Relaxed surfaces of Pb3O4H2 (P-421c)

Miller indices refer to the conventional cell with roughly a = 8.0 Å, c = 9.2 Å. A slab's termination, or an adsorbate's site, needn't be the most stable one. Unless it was free, the lattice is the bulk crystal's, which may come from another functional.

A (210) slab (24 H, 48 O and 36 Pb atoms), relaxed in r2SCAN+rVV10 with the first 66 atoms held:
108
Lattice="9.2777 0 0 0 17.8069 0 0 0 28.9143" pbc="T T F"
O 3.059 3.999 11.431
O 5.831 3.501 11.478
O 1.58 12.748 11.508
Pb 2.035 1.781 11.639
Pb 7.243 1.781 11.639
H 2.381 4.723 11.566
H 7.019 4.812 11.596
H 2.381 16.645 11.712
H 7.019 16.556 11.682
O 5.831 0.06 11.8
O 1.58 8.62 11.77
O 3.059 17.369 11.847
O 7.697 5.473 11.922
O 8.085 8.284 12.14
H 2.258 12.422 12.169
O 1.192 5.843 12.258
H 6.897 12.392 12.257
Pb 0.017 14.367 12.506
O 6.219 12.257 12.982
Pb 4.656 14.151 13.154
Pb 4.622 3.826 13.325
Pb 9.261 9.771 13.298
O 3.447 1.942 13.36
Pb 2.604 7.123 13.419
Pb 6.674 7.123 13.419
Pb 9.261 4.475 13.541
Pb 4.622 10.419 13.514
O 3.447 12.304 13.479
Pb 4.656 0.095 13.685
O 6.219 1.989 13.857
Pb 0.017 17.686 14.333
H 6.897 1.854 14.582
O 1.192 8.403 14.581
H 2.258 1.824 14.67
O 8.085 5.961 14.699
O 7.697 8.773 14.917
O 5.831 14.186 15.039
O 3.059 14.683 14.992
O 1.58 5.625 15.069
H 2.381 15.408 15.127
H 7.019 9.433 15.243
Pb 2.035 12.465 15.2
Pb 7.243 12.465 15.2
H 7.019 15.496 15.157
O 1.58 1.497 15.331
H 2.381 9.522 15.273
O 3.059 10.246 15.408
O 5.831 10.744 15.361
O 7.697 16.157 15.483
O 8.085 1.161 15.701
H 2.258 5.299 15.73
H 6.897 5.269 15.819
O 1.192 16.527 15.82
Pb 0.017 7.244 16.068
O 6.219 5.134 16.543
Pb 4.656 7.028 16.716
Pb 9.261 2.648 16.86
O 3.447 12.626 16.921
Pb 4.622 14.511 16.886
Pb 2.604 0 16.981
Pb 6.674 0 16.981
O 3.447 5.181 17.041
Pb 4.622 3.296 17.076
Pb 9.261 15.159 17.102
Pb 4.656 10.779 17.246
O 6.219 12.673 17.419
Pb 9.246 14.08 7.239
H 2.12 16.296 7.636
H 7.09 11.93 7.865
O 1.551 15.749 8.187
O 7.671 12.518 8.357
O 8.109 15.293 8.649
H 6.82 1.479 8.662
O 1.1 13.028 8.773
O 6.228 1.573 9.415
Pb 4.603 3.502 9.641
Pb 9.213 16.828 9.738
Pb 2.575 14.203 9.862
Pb 6.666 14.222 9.886
O 3.521 1.654 10.038
Pb 0.003 11.596 10.005
Pb 4.597 17.57 9.984
Pb 9.219 6.978 10.794
O 1.172 15.503 11.01
O 8.106 13.088 11.132
H 2.16 9.141 11.204
O 7.667 15.878 11.368
O 1.145 1.219 18.102
H 6.806 12.751 18.179
O 8.144 16.708 18.184
H 2.418 8.364 18.373
O 7.696 1.68 18.47
O 2.99 7.596 18.478
O 5.733 6.995 18.614
O 1.584 16.268 18.632
Pb 2.004 5.309 18.717
H 7.03 2.315 18.813
H 2.361 2.376 18.804
Pb 7.18 5.362 18.764
O 3.016 3.101 18.915
O 5.769 3.662 18.932
H 2.163 15.726 19.179
Pb 9.224 0.145 19.6
O 3.454 5.494 20.327
Pb 4.557 7.374 20.409
Pb 4.543 3.656 20.76
O 6.133 5.566 21.028
H 6.71 5.636 21.795

A (103) slab (32 H, 64 O and 48 Pb atoms), relaxed in r2SCAN+rVV10:
144
Lattice="7.9635 0 0 0 25.6288 0 0 0 29.208" pbc="T T F"
H 1.201 23.391 7.42
Pb 3.913 7.771 7.837
H 6.768 8.958 7.828
Pb 0.13 20.556 7.989
O 0.905 22.901 8.194
O 6.036 8.891 8.449
H 1.068 6.913 8.706
O 3.351 9.711 8.655
O 1.804 7.402 9.088
O 6.551 21.599 9.129
Pb 4.982 10.978 9.349
H 6.979 18.049 9.403
O 1.591 20.569 9.608
Pb 6.921 23.704 9.554
O 7.261 18.933 9.66
O 4.5 6.926 9.761
Pb 1.549 9.783 9.89
H 1.084 16.227 10.072
Pb 2.46 22.507 10.101
Pb 7.945 13.405 10.543
Pb 6.315 7.736 10.665
Pb 5.619 20.466 10.741
Pb 3.929 0.374 10.764
H 6.834 1.491 10.821
O 0.78 15.726 10.837
O 3.143 11.29 10.948
O 0.625 23.403 10.963
O 5.535 9.753 11.102
Pb 2.873 6.521 11.155
H 2.736 12.117 11.285
Pb 1.159 19.305 11.337
O 6.086 1.463 11.428
O 3.406 2.308 11.614
O 2.361 8.634 11.587
O 5.884 22.796 11.567
H 1.309 24.937 11.601
H 6.74 10.917 11.836
O 6.436 14.405 11.761
H 5.288 23.45 11.996
O 1.895 25.61 12.018
O 1.551 13.301 12.098
O 7.374 20.428 12.087
O 7.175 11.731 12.174
O 2.098 21.359 12.242
Pb 5.039 3.559 12.326
Pb 6.82 16.481 12.315
O 4.748 7.405 12.503
Pb 3.97 9.71 12.667
Pb 2.395 15.248 12.683
O 4.579 25.032 12.654
Pb 1.589 2.333 12.824
Pb 7.933 22.434 12.843
H 1.215 8.412 12.972
H 2.676 21.22 13.026
H 5.192 7.098 13.326
Pb 5.569 13.173 13.341
Pb 6.368 0.304 13.599
Pb 7.96 5.788 13.587
O 0.587 16.098 13.63
Pb 3.989 18.632 13.723
H 6.659 19.834 13.676
O 0.786 8.089 13.797
Pb 1.065 11.946 13.781
O 3.185 3.837 13.923
Pb 2.904 24.7 14.05
O 5.558 2.3 14.068
H 2.756 4.635 14.307
O 5.866 15.465 14.294
H 1.294 17.595 14.419
O 6.065 19.689 14.446
O 2.389 1.176 14.521
O 7.36 13.087 14.643
O 3.378 20.585 14.565
O 6.37 6.868 14.687
O 2.084 13.983 14.762
H 5.276 16.077 14.789
H 6.737 3.409 14.901
O 1.884 18.207 14.914
O 1.576 5.743 15.14
Pb 6.886 8.972 15.158
O 7.167 4.206 15.285
Pb 5.047 21.726 15.427
O 4.767 25.583 15.411
H 2.678 13.838 15.532
Pb 0.007 15.04 15.485
Pb 3.978 2.255 15.621
Pb 2.386 7.739 15.609
O 4.569 17.574 15.578
H 1.21 0.945 15.882
Pb 1.588 20.499 15.867
H 6.658 12.452 16.182
H 5.197 25.26 16.236
Pb 5.571 5.711 16.384
Pb 3.951 11.238 16.365
Pb 6.377 18.424 16.525
Pb 7.951 23.962 16.541
O 0.597 8.64 16.554
O 0.766 0.638 16.705
Pb 1.057 4.485 16.882
Pb 2.838 17.191 16.893
O 6.08 12.313 16.966
O 3.193 21.941 17.034
O 3.392 13.244 17.121
O 5.533 20.371 17.11
O 5.876 8.062 17.19
H 1.307 10.222 17.212
O 2.454 19.267 17.447
H 2.758 22.755 17.372
O 7.388 5.736 17.594
H 5.291 8.735 17.607
O 1.902 10.876 17.641
O 6.343 25.038 17.621
O 2.104 6.58 17.78
Pb 5.14 14.367 17.871
H 6.717 21.555 17.923
Pb 6.855 1.522 18.053
O 1.553 23.919 18.106
O 4.606 10.269 18.245
O 7.124 22.382 18.26
H 2.852 6.552 18.387
Pb 7.911 7.669 18.444
O 4.762 17.946 18.371
Pb 2.334 0.307 18.543
Pb 1.637 13.206 18.467
Pb 3.963 20.267 18.665
Pb 6.442 11.165 19.107
H 5.066 17.446 19.136
Pb 5.531 23.889 19.318
O 0.518 1.117 19.447
O 3.279 14.739 19.548
O 5.573 13.103 19.6
Pb 2.94 9.968 19.654
H 2.997 15.624 19.805
Pb 1 22.694 19.859
O 5.785 0.641 20.12
O 2.57 12.073 20.079
H 5.05 1.131 20.502
O 7.333 23.961 20.553
O 2.054 24.781 20.759
O 4.887 10.771 21.014
Pb 4.112 13.117 21.219
Pb 7.895 0.273 21.371
H 2.787 24.714 21.38
H 5.183 10.281 21.788

A (111) slab (24 H, 48 O and 36 Pb atoms), relaxed in r2SCAN+rVV10 with the first 70 atoms held:
108
Lattice="11.2621 0 0 5.631 10.8529 0 0 0 32.099" pbc="T T F"
O 13.301 7.158 11.671
O 9.681 10.356 11.746
O 6.53 5.303 11.879
Pb 12.215 3.386 12.024
H 2.769 0.676 12.103
O 10.565 1.889 12.159
O 2.039 1.203 12.541
O 10.565 7.135 12.456
Pb 8.788 8.466 12.528
Pb 5.631 10.715 12.779
H 6.631 5.504 12.855
H 10.262 5.455 12.935
O 12.844 9.633 12.937
Pb 5.631 0.348 13.074
O 10.363 4.497 13.207
Pb 8.788 2.567 13.307
Pb 12.215 7.706 13.847
H 14.124 10.492 13.813
O 9.223 0.271 14.078
O 12.844 3.469 14.153
O 10.363 9.268 14.286
Pb 4.679 7.352 14.431
H 2.862 4.642 14.51
O 6.328 5.855 14.566
O 0.697 0.248 14.863
Pb 2.474 1.579 14.935
O 3.592 5.169 14.948
Pb 5.631 3.827 15.186
O 9.681 2.746 15.344
H 6.631 9.421 15.342
H 10.262 9.469 15.261
Pb 11.262 4.314 15.481
O 6.53 8.462 15.614
Pb 8.105 6.533 15.714
H 8.4 3.604 16.22
Pb 10.31 0.819 16.253
O 7.67 4.236 16.485
O 4.05 7.434 16.559
O 12.161 2.381 16.693
Pb 6.584 0.464 16.838
H 14.031 8.607 16.917
O 10.565 9.82 16.973
O 4.934 4.214 17.27
Pb 3.157 5.545 17.342
O 13.301 9.135 17.355
Pb 11.262 7.793 17.592
H 4.631 2.533 17.748
H 12.262 2.582 17.668
O 7.213 6.711 17.751
Pb 5.631 8.28 17.888
O 4.732 1.575 18.021
Pb 8.788 10.499 18.12
H 8.493 7.57 18.626
Pb 6.584 4.784 18.66
O 9.223 8.202 18.892
O 7.213 0.547 18.966
O 4.732 6.347 19.099
Pb 10.31 4.43 19.244
H 8.493 1.72 19.324
O 11.959 2.933 19.38
O 11.959 8.179 19.677
Pb 13.736 9.51 19.749
O 9.223 2.247 19.762
Pb 11.262 0.906 19.999
H 4.631 6.547 20.075
H 12.262 6.499 20.155
O 9.681 10.677 20.158
Pb 5.631 1.392 20.295
O 12.161 5.541 20.427
Pb 2.474 3.611 20.527
H 8.528 3.879 7.177
Pb 6.553 6.236 7.227
O 5.04 4.695 7.512
O 7.788 4.159 7.725
Pb 5.801 2.71 7.977
H 4.229 8.148 8.066
O 4.606 7.314 8.364
Pb 3.192 5.298 8.505
H 3.017 2.318 9.328
O 3.707 2.99 9.293
O 7.116 6.369 9.339
Pb 10.265 10.23 9.633
H 8.45 7.591 9.723
O 11.877 8.79 9.877
O 6.422 3.208 10.03
Pb 8.128 4.586 10.197
O 9.179 8.073 10.169
Pb 11.26 6.761 10.381
H 6.672 1.462 10.54
O 4.064 5.542 10.514
Pb 5.552 7.177 10.672
O 6.493 0.532 10.795
Pb 13.678 9.486 10.896
Pb 4.765 3.669 11.438
H 13.992 6.5 11.446
H 2.777 0.69 21.006
Pb 10.263 8.718 21.012
O 2.062 1.322 21.246
O 9.766 4.461 21.367
O 12.179 10.291 21.494
O 10.626 1.346 22.035
Pb 8.855 2.631 22.137
H 12.515 10.435 22.385
O 12.779 3.743 22.479
Pb 11.301 5.337 22.678
Pb 1.007 1.827 23.396
O 10.395 3.39 23.93
H 10.071 3.515 24.828

A (100) slab (16 H, 32 O and 24 Pb atoms), relaxed in r2SCAN+rVV10:
72
Lattice="7.9635 0 0 0 9.2777 0 0 0 31.6945" pbc="T T F"
H 1.089 7.257 6.924
Pb 6.855 0.111 7.5
O 0.809 7.805 7.665
O 0.554 1.196 8.402
Pb 2.401 0.087 8.762
H 5.084 2.188 8.973
O 5.831 1.62 9.188
O 6.457 8.157 9.252
Pb 0.035 6.692 9.757
Pb 0.027 2.603 9.978
O 1.611 8.113 10.391
O 2.107 1.585 10.714
Pb 5.612 9.182 10.987
H 2.672 2.256 11.159
H 2.747 6.883 11.186
Pb 4.998 4.654 11.438
O 7.384 1.123 11.519
O 3.143 6.241 11.813
O 7.239 7.591 11.894
O 3.341 3.495 12.299
Pb 1.125 9.215 12.251
H 6.792 6.955 12.495
H 6.627 2.382 12.62
Pb 1.554 4.685 12.837
O 6.033 3.06 13.014
O 5.557 5.804 13.231
Pb 3.969 2.051 13.851
Pb 4.007 7.239 13.894
O 2.428 5.815 14.509
O 1.917 3.074 14.699
Pb 6.406 4.63 14.893
H 1.332 2.408 15.124
H 1.285 7.048 15.187
Pb 6.932 0.02 15.402
O 4.61 3.462 15.429
O 0.849 7.715 15.763
O 4.831 6.201 15.932
O 0.629 1.177 16.265
Pb 2.95 4.619 16.292
H 5.267 6.869 16.507
H 5.314 2.231 16.57
Pb 2.424 0.009 16.801
O 5.899 1.565 16.995
O 6.41 8.101 17.186
Pb 7.951 2.588 17.844
Pb 0.025 6.678 17.801
O 1.575 8.113 18.464
O 2.051 1.579 18.681
Pb 5.536 9.232 18.857
H 2.645 2.257 19.074
H 2.81 6.962 19.2
O 7.322 1.143 19.396
Pb 5.107 4.702 19.444
O 3.257 6.326 19.8
O 7.125 7.676 19.881
O 3.402 3.516 20.175
Pb 1.016 9.263 20.257
H 6.654 2.383 20.536
H 6.728 7.033 20.509
Pb 1.63 4.735 20.707
O 6.089 3.054 20.981
O 5.593 5.804 21.304
Pb 4.009 2.036 21.717
Pb 4.017 7.224 21.937
O 2.475 5.76 22.442
O 1.849 3.019 22.506
H 1.102 2.451 22.721
Pb 6.383 4.552 22.932
O 4.536 3.443 23.292
O 4.791 6.112 24.03
Pb 2.873 4.528 24.194
H 5.071 6.66 24.77

A (001) slab (16 H, 32 O and 24 Pb atoms), relaxed in r2SCAN+rVV10:
72
Lattice="7.9635 0 0 0 7.9635 0 0 0 33.5447" pbc="T T F"
Pb 0 0 7.238
H 5.105 1.087 7.694
H 2.859 6.877 7.694
O 5.84 0.789 8.241
O 2.124 7.175 8.241
O 0.558 1.507 8.715
O 7.405 6.457 8.715
Pb 6.879 2.396 9.841
Pb 1.084 5.568 9.841
Pb 2.37 1.117 9.872
Pb 5.593 6.847 9.872
O 6.369 0.596 11.024
O 1.594 7.368 11.024
O 0.78 2.095 11.437
O 7.183 5.868 11.437
Pb 3.982 3.982 11.864
H 1.221 2.677 12.097
H 6.743 5.287 12.097
H 5.215 1.315 12.225
H 2.748 6.648 12.225
Pb 0 0 12.441
O 4.788 1.912 12.881
O 3.175 6.052 12.881
O 2.404 3.369 13.29
O 5.559 4.595 13.29
Pb 6.39 2.913 14.444
Pb 1.573 5.051 14.444
Pb 2.916 1.573 14.474
Pb 5.048 6.391 14.474
O 4.595 2.406 15.627
O 3.368 5.558 15.627
O 1.909 3.173 16.039
O 6.054 4.79 16.039
Pb 0 0 16.493
H 1.322 2.742 16.698
H 6.642 5.222 16.698
H 5.303 1.24 16.847
H 2.66 6.723 16.847
Pb 3.982 3.982 17.052
O 5.891 0.809 17.506
O 2.073 7.155 17.506
O 0.613 1.576 17.918
O 7.35 6.387 17.918
Pb 2.409 1.069 19.1
Pb 6.898 2.409 19.071
Pb 1.066 5.555 19.071
Pb 5.555 6.894 19.1
O 6.386 0.613 20.254
O 1.578 7.351 20.254
O 0.807 2.07 20.663
O 7.157 5.893 20.663
Pb 3.982 3.982 21.104
H 1.234 2.667 21.319
H 6.73 5.297 21.319
H 5.202 1.305 21.448
H 2.761 6.659 21.448
Pb 0 0 21.681
O 4.762 1.886 22.108
O 3.201 6.077 22.108
O 2.388 3.386 22.521
O 5.576 4.578 22.521
Pb 2.897 1.586 23.704
Pb 6.352 2.865 23.672
Pb 1.612 5.099 23.672
Pb 5.066 6.378 23.704
O 4.54 2.475 24.829
O 3.423 5.489 24.829
O 1.858 3.193 25.304
O 6.106 4.771 25.304
H 1.123 2.895 25.85
H 6.84 5.068 25.85
Pb 3.982 3.982 26.307

A (201) slab (24 H, 48 O and 36 Pb atoms), relaxed in r2SCAN+rVV10:
108
Lattice="7.9635 0 0 0 20.1922 0 0 0 30.2461" pbc="T T F"
H 1.123 4.69 7.003
O 0.83 4.888 7.898
Pb 6.861 6.397 8.364
Pb 0.058 3.025 9.359
O 6.472 4.561 9.472
Pb 2.395 5.899 9.542
O 0.543 7.05 9.636
Pb 4.986 0.552 10.177
O 1.601 4.099 10.527
O 5.818 7.103 10.502
H 5.064 7.701 10.521
H 6.783 18.198 10.534
O 3.364 19.35 10.57
H 2.756 2.7 10.8
H 1.257 13.251 10.774
O 6.045 18.609 10.996
O 3.156 1.865 11.13
Pb 3.891 17.378 11.314
Pb 1.555 0.035 11.431
Pb 5.603 4.812 11.462
Pb 0.003 7.709 11.641
O 7.242 3.002 11.68
O 0.934 13.446 11.66
O 2.084 6.497 11.924
H 6.794 2.192 12.012
Pb 6.945 14.988 12.049
O 5.552 0.869 12.286
O 7.359 5.734 12.453
O 1.872 17.985 12.508
H 2.643 6.967 12.582
Pb 1.094 4.353 12.671
H 1.296 17.21 12.7
Pb 0.078 11.6 13.065
O 6.51 13.154 13.138
O 0.635 15.675 13.332
O 4.563 18.02 13.332
O 2.388 0.401 13.438
Pb 2.464 14.434 13.36
Pb 6.361 19.307 13.351
Pb 3.994 1.926 13.454
Pb 5 9.096 13.833
H 6.61 6.484 13.926
H 5.293 16.466 13.964
O 3.329 7.695 14.111
O 5.89 15.699 14.116
O 1.593 12.642 14.298
H 1.242 1.267 14.545
O 6.026 6.965 14.555
H 2.768 11.241 14.564
Pb 2.9 18.763 14.575
O 4.785 0.148 14.907
Pb 3.938 5.717 14.897
O 3.186 10.411 14.882
Pb 5.568 13.411 15.092
Pb 1.586 8.578 15.154
O 0.803 1.648 15.339
Pb 7.92 16.271 15.349
O 7.168 11.578 15.364
H 5.224 0.529 15.702
Pb 6.881 3.225 15.671
H 6.75 10.748 15.682
O 2.044 15.024 15.691
O 5.575 9.347 15.948
O 1.909 6.289 16.13
O 7.311 14.293 16.135
H 1.311 5.523 16.282
H 2.628 15.505 16.32
Pb 1.018 12.893 16.413
O 6.369 1.395 16.808
Pb 0.012 20.062 16.792
Pb 2.38 2.681 16.895
O 0.581 3.968 16.914
O 4.617 6.313 16.914
Pb 6.445 7.554 16.886
O 2.529 8.835 17.109
Pb 4.06 10.388 17.182
H 5.278 4.778 17.546
Pb 5.076 17.635 17.575
O 5.854 4.003 17.738
H 6.625 15.022 17.664
O 3.377 16.255 17.793
O 1.57 0.927 17.96
Pb 2.963 7 18.197
H 2.813 19.796 18.234
O 6.065 15.491 18.322
O 4.915 8.542 18.586
Pb 3.985 14.279 18.605
O 3.26 18.986 18.566
Pb 5.537 1.761 18.815
Pb 1.622 17.177 18.784
Pb 7.872 4.61 18.932
O 7.137 20.123 19.116
O 2.064 3.38 19.25
H 6.738 19.289 19.446
H 5.239 8.737 19.472
O 7.346 2.638 19.676
H 2.802 3.791 19.712
H 1.082 14.288 19.725
O 1.837 14.886 19.744
O 5.583 17.889 19.719
Pb 1.004 1.244 20.069
O 4.525 14.938 20.61
Pb 6.377 16.089 20.704
O 2.49 17.428 20.774
Pb 4.039 18.963 20.887
Pb 2.88 15.591 21.882
O 4.812 17.101 22.348
H 5.105 17.299 23.243

A (102) slab (24 H, 48 O and 36 Pb atoms), relaxed in r2SCAN+rVV10:
108
Lattice="7.9635 0 0 0 18.4322 0 0 0 29.6029" pbc="T T F"
H 6.793 17.212 7.404
Pb 3.938 16.041 7.568
O 6.059 17.232 8.026
O 3.374 18.078 8.104
H 1.085 15.319 8.535
Pb 5.004 0.995 8.621
H 1.251 6.226 8.621
O 1.822 15.852 8.85
Pb 1.566 18.313 9.312
O 0.933 5.844 9.445
Pb 0.083 3.511 9.467
O 4.513 15.474 9.595
O 3.162 1.519 10.159
H 2.753 2.375 10.414
Pb 6.327 16.4 10.383
O 5.549 0.027 10.532
O 6.517 4.713 10.456
Pb 6.946 6.837 10.678
Pb 2.881 15.268 11.028
H 6.754 1.276 11.09
O 1.598 3.631 11.076
O 2.365 17.418 11.162
O 7.197 2.127 11.306
Pb 2.465 5.629 11.391
H 6.829 10.298 11.402
Pb 3.916 9.194 11.51
O 6.085 10.352 12.011
Pb 3.973 0.21 12.076
O 0.637 6.638 12.12
O 3.408 11.232 12.076
Pb 5.586 3.751 12.183
O 4.75 16.332 12.242
H 1.304 8.258 12.508
Pb 5.056 12.554 12.604
H 1.215 17.426 12.566
O 5.894 6.17 12.764
O 1.885 8.993 12.809
Pb 1.039 2.567 12.936
H 5.293 6.872 13.099
H 5.191 16.152 13.103
Pb 1.596 11.441 13.277
O 0.785 17.239 13.431
O 7.322 3.846 13.55
O 4.564 8.505 13.52
Pb 0.01 14.932 13.549
O 2.052 4.715 13.619
Pb 7.928 5.905 14.095
O 3.204 13.068 14.15
Pb 6.365 9.506 14.327
H 2.624 4.708 14.419
H 2.774 13.91 14.421
O 5.569 11.553 14.508
O 6.371 16.14 14.484
Pb 6.869 18.291 14.657
Pb 2.887 8.376 14.946
O 2.389 10.526 15.119
O 1.587 15.113 15.095
H 6.606 3.526 15.184
H 6.756 12.756 15.181
Pb 2.384 17.16 15.276
Pb 3.947 2.329 15.508
O 7.185 13.598 15.453
O 6.034 3.52 15.984
O 3.34 4.388 16.053
Pb 3.992 11.734 16.054
O 0.582 18.161 16.083
O 4.767 9.427 16.172
Pb 5.578 15.225 16.326
H 1.311 1.363 16.504
H 1.21 10.515 16.5
Pb 5.021 5.667 16.667
O 1.912 2.065 16.839
O 5.867 17.673 16.794
H 5.197 9.24 17.037
Pb 1.075 14.112 16.999
H 5.286 18.408 17.095
Pb 1.604 4.483 17.419
O 0.768 10.335 17.361
O 4.619 1.596 17.483
Pb 7.954 8.024 17.527
O 7.39 15.434 17.527
O 2.103 16.314 17.592
Pb 7.897 17.472 18.093
Pb 6.447 2.605 18.212
H 2.847 16.368 18.201
O 3.216 6.107 18.297
O 6.347 9.248 18.441
O 5.579 4.603 18.526
H 2.772 6.958 18.513
Pb 6.863 11.399 18.575
Pb 2.964 1.397 18.925
O 2.536 3.521 19.147
O 1.568 8.207 19.071
H 6.735 5.859 19.189
Pb 2.346 10.266 19.219
O 7.144 6.715 19.444
O 0.531 11.192 20.008
Pb 4.064 4.723 20.136
O 4.914 2.39 20.158
Pb 5.547 8.353 20.291
O 5.804 10.814 20.753
H 5.233 2.008 20.982
Pb 1.022 7.239 20.982
H 5.067 11.348 21.068
O 7.356 8.589 21.498
O 2.078 9.434 21.577
Pb 7.92 10.625 22.035
H 2.812 9.454 22.199

A (101) slab (24 H, 48 O and 36 Pb atoms), relaxed in r2SCAN+rVV10 with the first 42 atoms held:
108
Lattice="7.9635 0 0 0 12.2268 0 0 0 33.4911" pbc="T T F"
H 2.665 2.752 13.123
O 4.788 7.813 13.308
H 1.251 8.915 13.253
O 0.806 9.047 14.14
H 5.233 7.945 14.196
H 6.646 1.881 14.326
O 3.356 2.924 14.746
Pb 5.058 4.345 14.896
Pb 6.888 10.484 14.918
Pb 3.982 0.804 15.049
Pb 0 6.917 15.049
O 6.059 2.106 15.105
O 6.352 8.396 15.494
Pb 1.559 3.493 15.94
Pb 2.423 9.581 15.918
H 1.317 0.252 16.224
O 3.176 5.332 16.199
H 2.731 6.229 16.194
O 1.905 1.056 16.328
O 0.625 10.847 16.3
O 1.611 7.581 16.444
O 5.593 4.092 17.048
O 4.607 0.826 17.191
O 5.886 10.617 17.163
H 6.713 5.444 17.297
O 7.157 6.341 17.292
H 5.299 11.422 17.267
Pb 6.405 2.092 17.573
Pb 5.541 8.18 17.551
O 2.371 3.277 17.997
Pb 3.982 4.756 18.442
O 2.077 9.567 18.386
Pb 0 10.869 18.442
Pb 2.906 1.189 18.573
Pb 1.076 7.328 18.595
O 7.338 8.749 18.745
H 2.665 9.792 19.166
H 1.251 3.728 19.296
O 4.788 2.626 19.351
H 5.233 2.758 20.238
O 0.806 3.86 20.183
H 6.646 8.921 20.368
H 1.198 2.218 7.165
O 0.895 2.151 8.076
H 6.806 7.083 8.5
Pb 6.926 3.514 8.92
O 3.384 8.161 8.864
Pb 5.001 9.614 8.915
Pb 0.061 12.206 8.916
Pb 3.922 6.058 8.988
O 6.066 7.338 9.062
O 6.504 1.448 9.46
Pb 1.566 8.726 9.937
Pb 2.464 2.621 9.967
H 1.311 5.477 10.216
O 3.157 10.573 10.211
H 2.746 11.466 10.172
O 0.636 3.813 10.32
O 1.89 6.269 10.292
O 1.593 0.64 10.366
O 5.554 9.289 11.026
O 5.899 3.61 11.122
O 4.58 6.068 11.109
O 7.198 11.539 11.134
H 5.307 4.389 11.217
H 6.76 10.661 11.198
Pb 5.593 1.138 11.422
Pb 6.37 7.301 11.528
O 2.391 8.477 11.963
O 2.075 2.532 12.363
Pb 7.951 3.816 12.432
Pb 3.983 9.94 12.442
Pb 1.066 0.287 12.487
Pb 2.909 6.394 12.51
O 7.343 1.697 12.66
O 3.361 9.976 20.831
Pb 0.001 1.733 21.05
Pb 6.891 5.279 20.981
Pb 5.048 11.386 21.004
Pb 3.969 7.857 21.059
O 6.056 9.141 21.128
O 6.373 3.196 21.528
Pb 2.388 4.372 21.963
Pb 1.612 10.535 22.069
H 2.779 1.012 22.293
H 1.325 7.284 22.274
O 3.217 0.134 22.357
O 0.598 5.605 22.382
O 1.917 8.063 22.369
O 1.572 2.384 22.465
O 5.575 11.033 23.125
O 5.872 5.404 23.199
O 4.618 7.86 23.171
H 6.728 0.208 23.319
O 7.138 1.1 23.28
H 5.293 6.196 23.275
Pb 6.446 9.053 23.524
Pb 5.548 2.947 23.554
O 2.522 10.226 24.031
O 2.085 4.335 24.429
Pb 7.903 5.615 24.503
Pb 1.019 2.059 24.576
O 7.366 3.512 24.627
Pb 2.945 8.159 24.571
Pb 4.043 11.694 24.575
H 2.824 4.59 24.991
O 4.877 9.522 25.415
H 5.18 9.455 26.326
